Relaxed structures from a DFT study of Mo on Co's site in CoSi (P213)

They can include metastable forms and reference structures, such as a clean host or a free molecule. Learned potentials proposed many of the starting structures, and made any amorphous part.

A periodic cell (Co63MoSi64), relaxed in PBEsol:
128
Lattice="0 8.7707 8.7707 8.7707 0 8.7707 8.7707 8.7707 0" pbc="T T T"
Mo 0.606 0.609 0.608
Co 5.024 5.025 0.638
Co 3.763 2.852 1.555
Co 8.117 7.181 1.612
Co 5.938 3.75 2.833
Co 10.345 8.104 2.846
Co 1.554 3.766 2.851
Si 5.068 5.889 2.882
Co 5.915 8.126 2.853
Si 9.459 10.301 2.941
Si 3.7 3.703 3.702
Co 2.831 5.941 3.749
Co 7.204 5.947 3.747
Si 8.077 8.103 3.701
Co 2.849 1.557 3.765
Co 7.191 10.346 3.775
Co 5.022 0.64 5.026
Co 0.636 5.027 5.024
Co 5.026 5.029 5.027
Co 9.407 5.032 5.021
Co 5.019 9.41 5.03
Co 9.403 9.417 5.043
Si 5.886 2.884 5.069
Si 5.888 7.27 5.082
Si 10.27 7.27 5.073
Si 10.279 11.654 5.079
Co 3.747 2.834 5.94
Co 8.123 2.855 5.917
Si 2.88 5.071 5.888
Si 7.267 5.083 5.889
Co 3.745 7.208 5.945
Co 8.13 7.224 5.939
Co 12.515 7.219 5.938
Si 7.259 9.459 5.901
Si 11.649 9.46 5.897
Co 8.129 11.605 5.943
Co 5.944 3.749 7.206
Co 10.343 3.777 7.193
Co 1.61 8.12 7.18
Co 5.937 8.133 7.223
Co 10.322 8.136 7.218
Co 14.686 8.127 7.203
Co 5.937 12.518 7.217
Co 10.326 12.513 7.214
Si 5.08 5.891 7.268
Si 9.456 5.902 7.261
Si 5.072 10.273 7.268
Si 9.456 10.28 7.27
Si 13.831 10.274 7.264
Si 9.464 14.655 7.26
Co 7.178 1.613 8.118
Si 8.099 3.702 8.079
Co 2.852 5.918 8.125
Co 7.221 5.941 8.132
Co 11.602 5.945 8.131
Si 3.699 8.081 8.101
Si 8.082 8.085 8.084
Si 12.463 8.082 8.084
Co 2.844 10.349 8.103
Co 7.216 10.325 8.134
Co 11.601 10.326 8.134
Si 8.082 12.466 8.081
Si 12.471 12.467 8.08
Co 7.202 14.689 8.126
Co 5.029 5.022 9.409
Co 9.414 5.044 9.404
Co 5.041 9.406 9.415
Co 9.407 9.411 9.409
Co 13.772 9.403 9.416
Co 9.415 13.775 9.401
Si 10.297 2.942 9.461
Si 5.899 7.263 9.457
Si 10.277 7.271 9.457
Si 14.652 7.261 9.466
Si 10.277 11.646 9.456
Si 5.895 11.652 9.458
Si 14.641 11.655 9.46
Si 10.309 15.946 9.483
Co 8.101 2.848 10.347
Si 7.267 5.075 10.272
Si 11.651 5.081 10.281
Co 3.773 7.194 10.344
Co 8.133 7.219 10.324
Co 12.51 7.215 10.328
Si 2.939 9.463 10.299
Si 7.268 9.459 10.279
Si 11.643 9.458 10.279
Si 15.943 9.485 10.31
Co 8.132 11.605 10.324
Co 12.513 11.601 10.328
Si 7.262 13.834 10.272
Si 11.661 13.831 10.279
Co 5.942 8.132 11.603
Co 10.323 8.135 11.603
Si 9.455 10.28 11.644
Co 10.326 12.516 11.599
Co 14.712 12.518 11.606
Si 9.457 5.898 11.651
Si 5.078 10.282 11.652
Si 13.827 10.28 11.663
Si 9.459 14.644 11.654
Si 13.854 14.654 11.652
Co 7.216 5.94 12.516
Si 8.079 8.086 12.464
Si 12.464 8.082 12.473
Co 7.212 10.329 12.511
Co 11.597 10.329 12.514
Si 8.078 12.475 12.466
Si 12.469 12.472 12.47
Si 16.846 12.48 12.48
Co 11.604 14.715 12.516
Si 12.478 16.85 12.479
Si 10.271 7.266 13.832
Co 9.4 9.418 13.773
Si 10.277 11.665 13.829
Co 13.793 13.796 13.794
Si 14.656 16.034 13.836
Si 14.651 11.654 13.856
Si 11.652 9.462 14.642
Co 8.124 7.205 14.688
Si 7.258 9.467 14.653
Co 12.515 11.608 14.714
Si 16.031 13.838 14.658
Si 11.651 13.858 14.653
Si 9.481 10.311 15.944
Si 13.834 14.659 16.033
Si 12.477 12.482 16.848
Si 16.794 16.797 16.796

A periodic cell (Co63MoSi64, net moment 2.4 μB), relaxed in r2SCAN:
128
Lattice="0 8.764 8.764 8.764 0 8.764 8.764 8.764 0" pbc="T T T"
Mo 0.606 0.606 0.606
Co 5.022 5.02 0.638
Co 3.764 2.847 1.554
Co 8.11 7.165 1.612
Co 5.933 3.744 2.832
Co 1.554 3.764 2.847
Co 5.919 8.114 2.847
Si 5.062 5.883 2.876
Co 10.34 8.094 2.852
Si 9.452 10.296 2.935
Si 3.7 3.7 3.7
Co 2.832 5.933 3.744
Co 7.199 5.943 3.741
Si 8.076 8.096 3.702
Co 2.847 1.554 3.764
Co 7.186 10.34 3.772
Co 5.02 0.638 5.022
Co 0.638 5.022 5.02
Co 5.024 5.024 5.024
Co 9.399 5.024 5.017
Co 5.017 9.399 5.024
Co 9.397 9.408 5.037
Si 5.883 2.876 5.062
Si 5.888 7.261 5.078
Si 10.266 7.26 5.073
Si 10.273 11.642 5.073
Co 3.744 2.832 5.933
Co 8.114 2.847 5.919
Si 2.876 5.062 5.883
Si 7.261 5.078 5.888
Co 3.741 7.199 5.943
Co 8.125 7.218 5.936
Co 12.508 7.213 5.933
Si 7.255 9.45 5.898
Si 11.64 9.449 5.893
Co 8.124 11.595 5.94
Co 5.943 3.741 7.199
Co 10.34 3.772 7.186
Co 1.612 8.11 7.165
Co 5.936 8.125 7.218
Co 10.315 8.128 7.213
Co 14.675 8.121 7.196
Co 5.933 12.508 7.213
Co 10.319 12.501 7.21
Si 5.078 5.888 7.261
Si 9.45 5.898 7.255
Si 5.073 10.266 7.26
Si 9.449 10.271 7.262
Si 13.814 10.265 7.254
Si 9.453 14.638 7.25
Co 7.165 1.612 8.11
Si 8.096 3.702 8.076
Co 2.847 5.919 8.114
Co 7.218 5.936 8.125
Co 11.595 5.94 8.124
Si 3.702 8.076 8.096
Si 8.08 8.08 8.08
Si 12.455 8.077 8.079
Co 2.852 10.34 8.094
Co 7.213 10.315 8.128
Co 11.594 10.315 8.127
Si 8.079 12.455 8.077
Si 12.462 12.457 8.075
Co 7.196 14.675 8.121
Co 5.024 5.017 9.399
Co 9.408 5.037 9.397
Si 5.898 7.255 9.45
Si 10.271 7.262 9.449
Co 5.037 9.397 9.408
Co 9.402 9.402 9.402
Co 13.766 9.394 9.409
Si 5.893 11.64 9.449
Si 10.271 11.633 9.447
Co 9.409 13.766 9.394
Si 10.296 2.935 9.452
Si 14.638 7.25 9.453
Si 14.629 11.645 9.454
Si 10.308 15.932 9.482
Co 8.094 2.852 10.34
Si 7.26 5.073 10.266
Si 11.642 5.073 10.273
Co 3.772 7.186 10.34
Co 8.128 7.213 10.315
Co 12.501 7.21 10.319
Si 7.262 9.449 10.271
Si 11.633 9.447 10.271
Si 2.935 9.452 10.296
Si 15.932 9.482 10.308
Co 8.127 11.594 10.315
Co 12.503 11.59 10.32
Si 7.254 13.814 10.265
Si 11.652 13.817 10.272
Si 9.449 5.893 11.64
Co 5.94 8.124 11.595
Co 10.315 8.127 11.594
Si 5.073 10.273 11.642
Si 9.447 10.271 11.633
Co 10.32 12.503 11.59
Co 14.704 12.507 11.597
Si 9.454 14.629 11.645
Si 13.845 14.644 11.643
Si 13.817 10.272 11.652
Co 7.213 5.933 12.508
Si 8.077 8.079 12.455
Si 12.457 8.075 12.462
Co 7.21 10.319 12.501
Co 11.59 10.32 12.503
Si 8.075 12.462 12.457
Si 12.462 12.462 12.462
Si 16.838 12.471 12.475
Co 11.597 14.704 12.507
Si 12.475 16.838 12.471
Si 10.265 7.254 13.814
Co 9.394 9.409 13.766
Si 14.644 11.643 13.845
Si 10.272 11.652 13.817
Co 13.783 13.783 13.783
Si 14.647 16.018 13.823
Si 7.25 9.453 14.638
Si 11.645 9.454 14.629
Si 11.643 13.845 14.644
Si 16.018 13.823 14.647
Co 8.121 7.196 14.675
Co 12.507 11.597 14.704
Si 9.482 10.308 15.932
Si 13.823 14.647 16.018
Si 12.471 12.475 16.838
Si 16.781 16.781 16.781
